Tetragonal AgHfSb from first principles

This crystal was built from MgHfBi (P4/nmm; itself a constructed crystal) by replacing Mg by Zn, then replacing Bi by Sb, then replacing Zn by Ag.

Method
The geometry is from r2SCAN (500 eV cutoff) under symmetry constraints. Values from PBEsol and the machine-learned potential PET-OMat-S follow a separate relaxation.

Computing times, on virtual CPUs of a shared Intel Xeon server
Method | k-points | One run
r2SCAN | 9×9×6 | 2.4 min on 2 CPUs
PBEsol | 9×9×6 | 2.5 min on 1 CPU
PET-OMat-S | n/a | under 1 s on 1 CPU
One run is the wall time to compute the 6-atom cell from scratch, at fixed geometry with those k-points, plus any analysis of its bands, orbitals and charges, which differs between methods.

The density of states is a broadened average over interpolated bands, and can be 20% or more from the value at the Fermi level itself.

Structure
The crystal is tetragonal (P4/nmm). Its primitive cell in POSCAR format:
AgHfSb
1.0
4.5483 0 0
0 4.5483 0
0 0 6.7367
Ag Hf Sb
2 2 2
Direct
0.5 0 0.2947
0 0.5 0.7053
0 0 0
0.5 0.5 0
0.5 0 0.7204
0 0.5 0.2796

Properties
Property | Method and value
Formation energy (eV/atom) | r2SCAN gives −0.224, PBEsol gives −0.209, PET-OMat-S gives −0.200
Volume per atom (Å³) | r2SCAN gives 23.23, PBEsol gives 21.74, PET-OMat-S gives 22.79
Bulk modulus (GPa) | PBEsol gives 79, PET-OMat-S gives 69
Density of states at E_F (states/eV per atom) | r2SCAN gives 0.54, PBEsol gives 0.75
Shear modulus (GPa) | PBEsol gives 17, PET-OMat-S gives 19
Debye temperature from elasticity (K) | PBEsol gives 153, PET-OMat-S gives 166
Highest phonon at Γ (cm⁻¹) | r2SCAN gives 165, PBEsol gives 167, PET-OMat-S gives 157

It has no band gap in r2SCAN.

Stability
At 0 K, r2SCAN finds no imaginary vibration at the zone centre.